Relaxed structures: amorphous Si55Y40B5 oxynitride with 43% N

A learned potential made each cell by melting and quenching, and DFT then relaxed it at 0 K.

A cell of the glass, with its volume free (B2N26O34Si23Y16), relaxed in r2SCAN+rVV10:
101
Lattice="11.078 0 0 0 11.078 0 0 0 11.078" pbc="T T T"
Si 5.042 1.08 0.124
Y 0.674 3.424 0.109
N 5.593 6.077 0.071
O 4.848 10.517 0.16
O 3.651 1.899 0.419
N 3.517 8.051 0.371
Si 10.225 6.273 0.546
N 0.734 6.919 0.702
N 0.869 1.176 0.807
Si 8.865 3.727 0.803
O 9.153 7.482 0.827
N 8.619 10.536 0.759
Si 6.656 5.169 1.022
O 3.094 5.694 0.99
Si 4.42 6.757 1.064
N 10.077 4.828 1.378
Si 2.44 1.432 1.505
O 5.939 1.209 1.568
O 5.628 3.853 1.551
O 6.547 8.452 1.636
Y 9.671 1.112 1.696
N 3.163 0.127 2.24
N 8.153 2.914 2.205
Si 6.5 2.625 2.304
N 2.102 2.97 2.332
Y 8.712 8.919 2.317
N 7.321 5.871 2.429
Y 5.157 10.114 2.501
N 4.755 6.734 2.743
Si 6.407 7.23 2.784
Y 1.1 7.463 2.916
B 0.976 3.201 3.093
Y 3.767 4.495 3.14
Y 9.058 4.928 3.598
N 0.946 9.695 3.561
Si 2.415 10.514 3.567
O 9.526 10.711 3.56
N 10.103 7.148 3.672
N 11.029 3.573 3.815
O 3.507 9.28 3.827
N 5.783 2.626 3.873
O 2.277 5.907 3.97
N 6.62 8.267 4.138
B 5.624 1.372 4.292
Si 10.779 10.267 4.506
O 2.338 0.708 4.597
N 5.608 0.119 4.675
Y 4.3 7.606 4.814
Si 10.103 7.42 5.343
O 4.064 4.281 5.372
Y 1.087 4.64 5.514
O 10.321 9.084 5.589
O 0.005 0.317 5.706
N 7.796 4.751 5.718
Si 7.222 8.264 5.707
Si 1.518 1.05 5.955
N 8.605 7.414 6.149
O 1.287 2.574 6.235
O 11.071 6.409 6.155
Si 5.816 10.567 6.249
Y 6.242 3.388 6.325
O 7.333 9.808 6.321
O 3.524 6.581 6.512
O 4.823 9.306 6.457
O 6.27 7.151 6.585
Si 7.682 6.068 6.735
Si 3.832 4.993 6.833
O 2.392 0.188 7.03
O 5.96 0.753 7.299
O 2.324 4.634 7.408
Y 9.669 10.189 7.514
N 5.064 4.63 7.879
O 7.561 2.629 8.04
Y 4.449 7.732 8.087
O 0.709 9.565 8.052
O 7.839 5.886 8.333
Si 2.107 10.42 8.384
Si 6.792 1.332 8.679
Si 1.805 4.895 8.942
O 0.302 4.264 9.037
N 3.347 9.476 9.007
O 7.878 0.178 9.055
Y 9.094 4.115 9.075
N 9.062 8.98 9.289
N 2.143 6.519 9.396
O 1.75 0.508 9.48
Y 0.108 8.056 9.579
O 10.278 0.219 9.749
O 5.66 8.495 9.759
N 5.725 1.794 9.882
O 2.642 3.925 9.956
Y 4.837 3.98 9.993
O 9.891 6.178 9.995
Y 7.679 7.292 10.127
Si 8.872 10.442 10.193
Si 4.286 9.216 10.369
Si 0.651 0.059 10.591
N 9.692 2.665 10.891
N 7.691 4.549 10.941
O 0.722 9.586 10.982
Si 2.255 6.803 11.066

A cell of the glass, with its volume free (B2N24O33Si21Y16), relaxed in r2SCAN+rVV10:
96
Lattice="10.6667 0 0 0 10.6667 0 0 0 10.6667" pbc="T T T"
O 6.605 3.641 0.041
Si 8.15 10.428 0.076
N 2.293 8.57 0.232
O 10.579 3.466 0.483
N 8.682 6.359 0.725
Y 4.572 8.285 0.975
N 4.443 2.118 1.259
O 0.931 6.306 1.287
Si 5.854 3.153 1.402
O 2.181 3.641 1.41
Si 1.303 7.871 1.47
O 10.582 8.781 1.523
O 0.555 0.597 1.756
O 5.94 9.79 1.759
N 8.478 10.466 1.832
N 4.902 4.463 2.071
Si 3.595 3.326 2.213
Si 8.306 6.57 2.33
Si 10.157 10.194 2.284
O 6.747 2.334 2.505
Y 0.299 4.571 2.609
Si 7.259 9.538 2.658
O 7.201 5.416 2.815
N 7.828 8.029 2.923
O 1.897 7.982 2.985
Y 4.826 0.696 3.139
O 5.042 6.991 3.055
O 3.787 9.388 3.089
Si 5.572 5.469 3.273
O 9.34 3.335 3.413
O 9.527 6.166 3.415
Y 8.349 1.492 3.647
B 2.887 8.571 3.75
N 3.35 3.044 3.845
N 10.08 10.251 3.974
O 1.094 1.81 4.228
N 6.872 10.205 4.189
N 1.097 4.705 4.716
Y 8.315 4.671 4.674
Si 1.924 3.176 4.758
Y 9.14 8.222 4.766
Si 0.455 0.495 4.927
N 5.716 4.945 4.922
Y 5.291 8.196 4.993
N 3.094 8.277 5.142
O 4.346 0.809 5.255
O 7.552 6.814 5.546
N 7.102 1.785 5.719
Si 7.028 0.002 5.854
O 1.436 10.21 5.868
Si 0.713 5.792 6.001
N 0.447 7.557 6.014
O 10.279 1.294 6.108
Y 4.504 2.903 6.179
Si 6.387 5.805 6.245
Si 1.856 8.579 6.223
O 2.297 2.881 6.31
B 4.561 0.254 6.534
O 9.803 5.335 6.477
N 8.461 9.947 6.63
N 5.676 9.95 6.63
N 7.412 4.469 6.995
Si 7.311 2.61 7.223
Si 9.377 0.601 7.325
O 1.683 5.534 7.277
N 5.535 6.746 7.297
N 3.923 0.886 7.616
Y 1.821 1.265 7.629
Si 8.762 5.196 7.78
O 2.311 8.702 7.855
N 8.568 1.866 8.037
O 5.954 2.679 8.121
O 3.861 4.162 8.118
Y 9.709 8.445 8.064
O 10.6 10.52 8.206
Si 2.655 5.16 8.509
Y 6.026 8.671 8.463
N 8.449 6.628 8.653
O 9.411 4.221 8.874
Y 5.518 5.235 9.083
O 0.615 7.471 9.241
N 3.32 6.484 9.327
Si 2.261 7.798 9.311
O 1.639 4.39 9.572
Y 4.823 1.167 9.692
N 1.975 1.723 9.873
N 8.109 8.921 9.917
O 4.759 9.606 9.881
Y 8.582 2.582 10.157
Y 10.444 5.673 10.159
Si 7.871 7.237 10.209
O 6.979 0.815 10.337
O 6.205 7.053 10.306
O 9.503 0.596 10.359
Y 0.925 10.564 10.47
Si 1.47 3.114 10.636

A cell of the glass, with its volume free (B2N26O34Si23Y16), relaxed in r2SCAN+rVV10:
101
Lattice="10.8803 0 0 0 10.8803 0 0 0 10.8803" pbc="T T T"
Si 1.231 4.922 0.017
O 2.787 5.28 0.201
Si 8.736 2.496 0.548
N 0.122 6.104 0.53
O 8.464 6.711 0.618
N 7.062 1.96 0.678
O 2.949 1.034 0.842
O 1.037 3.496 0.807
Si 9.416 5.409 0.858
Y 6.505 4.95 0.958
N 8.799 10.184 1.221
Si 1.619 0.059 1.316
Y 3.311 3.252 1.309
O 5.684 7.225 1.461
Y 7.666 8.396 1.686
O 2.223 9.619 1.927
O 0.692 0.982 2.298
N 8.958 2.429 2.274
Si 0.124 6.499 2.292
Si 7.257 2.049 2.425
O 10.563 8.014 2.511
N 9.729 5.311 2.563
N 5.787 2.805 2.9
O 4.996 5.351 2.947
Si 5.177 7.006 2.943
Y 0.26 3.076 3.087
O 1.47 6.141 3.116
Y 9.648 0.013 3.186
O 2.586 3.305 3.435
O 7.462 0.891 3.573
O 3.842 7.644 3.575
Y 1.552 8.612 3.633
O 6.562 7.441 3.778
Si 5.828 4.181 3.852
O 7.378 4.766 3.959
Si 9.003 5.2 4.17
N 8.034 9.506 4.364
Y 4.09 1.651 4.473
O 0.174 9.982 4.503
O 3.009 10.574 4.527
Y 2.866 5.414 4.737
Si 7.224 0.004 4.94
N 10.046 4.16 4.92
N 9.07 6.758 4.928
Si 7.769 7.934 4.883
N 4.713 4.014 5.085
O 5.609 10.842 5.114
O 0.31 1.913 5.301
Y 4.42 9.012 5.319
O 4.482 6.721 5.906
N 1.054 7.481 5.915
Y 1.322 0.014 5.993
Si 10.715 3.246 6.134
O 7.867 0.891 6.207
Si 10.278 7.098 6.24
N 6.945 7.875 6.387
O 3.036 1.711 6.469
O 5.751 2.269 6.566
Si 5.354 3.876 6.613
N 1.43 4.005 6.734
Si 5.775 6.68 6.884
O 9.34 8.343 6.907
N 3.037 9.226 6.986
N 6.385 5.09 7.11
B 8.076 7.89 7.341
Si 2.677 2.985 7.426
Si 1.936 7.98 7.389
Si 6.858 1.397 7.45
O 9.927 3.017 7.558
O 4.01 3.961 7.598
N 10.324 5.993 7.602
Si 0.974 5.326 7.824
O 2.321 6.319 7.941
O 6.281 10.814 7.932
Y 4.068 0.163 8.089
O 0.985 0.289 8.229
O 5.278 7.374 8.341
Y 8.145 4.679 8.534
N 7.993 7.242 8.58
N 1.064 8.498 8.767
O 2.496 2.431 8.912
N 6.987 2.363 8.866
Y 0.292 2.16 9.233
O 0.873 4.577 9.324
Y 4.242 5.364 9.396
Si 1.465 10.025 9.38
Si 6.564 7.356 9.482
Y 10.022 7.744 9.504
O 9.265 9.786 9.558
N 3.071 10.287 9.842
N 6.323 5.787 9.975
Y 7.206 10.763 10.033
N 4.987 0.86 10.211
Si 5.874 2.323 10.28
N 9.482 1.411 10.41
O 6.635 8.686 10.432
B 3.702 0.395 10.625
N 4.974 3.658 10.757
N 0.639 10.547 10.826
Si 9.82 10.677 10.843
N 8.774 4.142 10.855

A cell of the glass, with its volume free (B2N26O34Si23Y16), relaxed in r2SCAN+rVV10:
101
Lattice="10.961 0 0 0 10.961 0 0 0 10.961" pbc="T T T"
N 4.362 6.17 0.198
N 6.436 7.603 0.24
Si 10.614 6.671 0.25
O 1.371 2.731 0.524
Si 6.059 5.874 0.463
Si 4.202 0.912 0.612
O 5.64 0.015 0.685
Y 8.641 4.374 0.932
N 2.616 0.241 0.984
O 8.113 2.012 1.032
N 9.099 6.706 0.962
N 0.245 9.401 1.253
O 0.884 6.939 1.353
Si 9.832 10.299 1.385
N 6.637 5.226 1.903
N 4.726 1.642 2.132
N 3.279 4.027 2.151
Si 5.986 0.469 2.289
O 8.646 9.353 2.339
Y 2.959 6.223 2.406
Y 7.573 7.39 2.418
Si 0.72 8.307 2.436
Si 8.72 1.644 2.618
Y 1.024 3.092 2.695
O 9.548 3.076 2.695
N 9.986 0.396 2.796
Si 4.221 2.986 3.05
N 2.255 8.347 3.143
Y 3.207 10.351 3.122
N 7.314 0.919 3.2
O 5.384 10.128 3.172
O 0.986 5.163 3.314
Si 6.177 5.209 3.554
Si 9.569 9.808 3.689
N 4.781 6.301 3.766
N 10.607 8.457 3.844
O 3.001 2.179 4.046
N 5.574 3.624 4.009
N 7.445 6.072 4.291
B 0.727 5.525 4.604
O 0.809 2.822 5.08
B 4.742 6.471 5.08
O 8.76 9.943 5.074
Y 6.549 10.626 5.107
O 10.425 5.442 5.162
Si 6.162 2.693 5.324
O 5.238 1.352 5.408
O 7.845 2.498 5.421
O 1.766 6.054 5.367
Y 1.386 8.249 5.389
O 2.954 9.959 5.36
Si 2.326 2.538 5.512
Y 8.8 6.794 5.762
O 6.343 8.781 6.202
O 3.03 3.66 6.409
N 4.74 6.549 6.414
O 2.503 1.281 6.602
O 0.737 10.186 6.572
Y 10.51 3.781 6.701
Si 2.272 10.627 6.668
O 5.838 3.31 6.805
Si 8.316 2.051 7.001
N 7.407 0.638 7.087
O 10.114 8.079 7.132
Y 9.52 10.245 7.123
Si 5.905 7.591 7.173
N 9.931 1.508 7.419
Y 2.872 5.638 7.488
O 7.264 6.679 7.496
O 8.363 3.572 7.665
O 1.655 7.608 7.703
Y 4.213 2.265 7.894
N 10.793 5.604 8.005
O 2.969 10.071 8.037
Y 6.566 4.736 8.235
Si 0.121 7.253 8.204
Si 6.904 0.003 8.53
N 0.735 3.214 8.62
N 5.117 8.002 8.641
O 5.278 10.763 8.571
O 4.391 4.279 8.745
O 7.802 9.618 8.658
Si 10.824 1.809 8.923
Si 4.258 9.479 8.878
Si 0.522 4.724 9.291
N 0.89 0.625 9.647
O 7.192 1.172 9.648
O 1.989 5.383 9.603
N 10.74 7.733 9.83
O 9.617 2.2 10.032
N 3.645 1.82 10.206
Y 8.413 8.395 10.314
O 6.944 4.919 10.375
Si 4.843 7.708 10.445
N 3.724 9.003 10.422
Y 1.495 9.476 10.357
Si 8.489 1.186 10.633
O 10.673 5.027 10.742
Si 1.962 1.374 10.773
Y 3.327 4.092 10.756
N 9.015 10.595 10.94

A cell of the glass, with its volume free (B2N25O33Si21Y17), relaxed in r2SCAN+rVV10:
98
Lattice="10.779 0 0 0 10.779 0 0 0 10.779" pbc="T T T"
Y 4.052 4.652 0.016
O 1.971 3.797 0.382
Si 7.232 5.207 0.509
Y 0.173 10.642 0.463
Y 9.73 7.211 0.733
N 8.877 9.543 0.756
N 3.45 1.687 0.902
O 0.629 8.519 0.871
Y 10.526 3.805 1.094
O 6.102 4.318 1.239
N 7.245 0.972 1.296
O 3.258 6.446 1.295
O 7.591 6.563 1.372
Y 5.55 7.609 1.372
Si 2.525 2.912 1.7
Y 5.006 0.427 1.979
Si 7.862 10.243 2.001
O 6.409 9.395 2.08
N 3.648 4.028 2.31
O 10.6 5.763 2.297
Y 1.952 8.074 2.369
N 1.126 2.7 2.62
O 3.705 9.481 2.569
O 0.671 10.745 2.606
Si 3.377 5.631 2.787
N 4.924 6.323 3.15
Si 1.236 1.291 3.497
Y 5.651 3.858 3.459
N 2.967 0.823 3.592
B 3.018 10.137 3.588
N 8.441 10.249 3.621
Si 0.373 6.067 3.83
N 2.137 6.114 3.848
O 5.474 1.527 3.911
O 0.197 7.733 3.946
O 2.256 9.333 4.377
O 7.466 3.423 4.614
Si 5.624 6.593 4.614
Y 10.488 9.872 4.552
O 7.248 6.601 4.69
Si 4.001 1.551 4.763
Y 7.591 1.21 4.874
N 0.464 1.209 5.009
O 3.851 3.126 5.026
N 10.448 5.257 5.148
O 5.251 5.233 5.431
O 5.207 7.995 5.416
Y 7.641 8.613 5.589
O 6.352 10.407 5.753
Y 1.98 7.75 5.912
N 3.813 0.582 6.117
Y 10.502 3.069 6.078
Y 7.31 4.795 6.311
Si 10.167 6.04 6.643
N 9.492 7.594 6.617
Y 3.507 4.481 6.743
O 8.398 2.089 6.813
N 8.982 10.231 6.778
Si 5.188 10.762 6.812
N 0.827 9.348 6.856
Y 1.715 0.578 6.971
O 1.693 3.078 7.066
O 3.665 6.859 7.055
Si 5.021 7.755 7.082
O 0.969 6.161 7.325
Si 10.047 9.011 7.409
N 6.458 6.989 7.532
O 5.847 1.245 7.65
O 5.633 3.926 7.602
N 9.318 4.846 7.597
Si 8.977 0.871 7.768
N 4.907 9.362 7.8
O 10.531 1.452 7.99
Si 5.642 2.6 8.479
O 2.695 4.944 8.912
Si 1.464 6.063 8.956
Si 6.987 7.118 9.103
O 9.76 9.096 9.1
O 4.148 2.646 9.233
Y 1.238 2.872 9.226
N 8.156 0.461 9.323
O 2.425 0.767 9.276
Si 9.338 5.213 9.274
O 8.564 6.744 9.384
N 1.991 7.568 9.385
Si 5.307 9.484 9.491
O 6.657 2.628 9.745
N 6.881 8.733 9.731
N 0.157 5.396 9.848
B 3.087 8.035 9.882
Si 8.387 9.628 9.898
Si 3.756 1.231 10.112
O 6.163 6.018 10.134
N 5.279 0.313 10.156
Si 6.992 1.165 10.42
N 4.243 8.515 10.39
N 8.604 4.501 10.647
O 10.737 1.97 10.738

A cell of the glass, with its volume free (B2N26O34Si23Y16), relaxed in r2SCAN+rVV10:
101
Lattice="10.9277 0 0 0 10.9277 0 0 0 10.9277" pbc="T T T"
Y 0.482 10.405 0.044
N 6.67 4.9 0.067
O 7.314 9.883 0.156
O 9.426 0.446 0.328
Si 0.487 2.957 0.429
Y 4.686 6.239 0.35
N 0.322 6.537 0.464
O 7.131 2.202 0.629
N 9.86 3.726 0.716
Si 2.96 8.661 0.728
O 1.096 1.512 0.951
N 9.791 8.848 0.966
Si 8.651 10.109 1.033
O 4.611 0.235 1.288
O 1.288 4.165 1.252
Si 10.806 5.094 1.325
N 4.254 2.942 1.388
O 7.701 6.693 1.531
O 1.601 9.129 1.519
N 4.143 8.095 1.73
Y 7.811 4.121 1.959
Y 6.175 1.378 2.452
Y 2.757 1.67 2.487
O 4.454 5.635 2.522
O 8.058 10.457 2.537
Si 4.405 3.967 2.71
O 10.145 5.784 2.667
Y 0.422 7.795 2.733
Si 3.838 7.138 3.083
O 8.184 2.299 3.29
O 2.231 6.804 3.328
N 5.857 3.394 3.371
O 3.094 3.611 3.633
Y 8.143 6.973 3.602
Si 7.95 9.977 4.145
O 7.435 5.157 4.221
O 1.48 1.691 4.339
N 6.889 8.705 4.312
O 4.332 0.977 4.407
O 9.426 9.173 4.362
N 4.335 7.512 4.624
Si 6.361 4.06 4.838
Si 8.331 1.973 4.859
O 0.616 8.166 4.973
O 2.663 9.809 4.997
N 7.777 0.373 5.147
O 9.88 2.237 5.264
Si 5.585 8.374 5.321
Si 0.404 1.616 5.516
Si 3.969 10.75 5.519
Y 3.221 2.884 5.632
Y 2.329 6.93 5.634
N 4.974 4.565 5.686
Si 10.136 8.451 5.702
B 10.386 6.032 5.807
N 9.322 6.908 5.803
N 7.333 2.988 5.891
N 0.569 5.364 5.946
N 0.27 0.025 6.162
N 5.143 9.768 6.263
Si 1.825 10.199 6.38
O 6.06 7.275 6.543
N 3.024 0.509 6.824
O 1.02 2.493 6.76
Si 5.378 5.703 6.87
Y 6.88 0.326 7.232
N 10.12 8.968 7.385
Si 7.448 3.614 7.54
N 1.784 8.8 7.451
N 3.886 6.269 7.579
Si 10.292 10.728 7.63
N 6.752 5.14 7.726
O 2.956 3.624 7.797
Y 7.951 7.17 7.847
Y 0.15 4.183 7.855
O 8.972 0.642 7.983
B 0.493 8.592 8.132
O 8.978 3.671 8.172
Y 3.95 8.416 8.364
O 7.267 9.329 8.403
O 6.811 2.36 8.52
Y 2.194 1.639 8.597
Si 3.081 5.089 8.553
O 0.455 0.1 8.839
N 1.508 5.617 8.909
N 0.338 8.184 9.519
O 0.537 2.79 9.719
O 5.199 10.005 9.703
O 4.031 1.374 9.776
O 3.937 4.748 9.883
N 8.804 6.8 9.92
Si 6.601 9.101 9.878
Y 8.719 2.235 10.031
Si 1.403 6.845 10.022
N 6.207 7.492 10.069
N 2.919 7.538 10.347
Y 5.416 3.159 10.374
O 2.886 10.098 10.64
Si 4.269 0.065 10.675
Si 10.033 7.623 10.686
Si 7.414 6.408 10.839
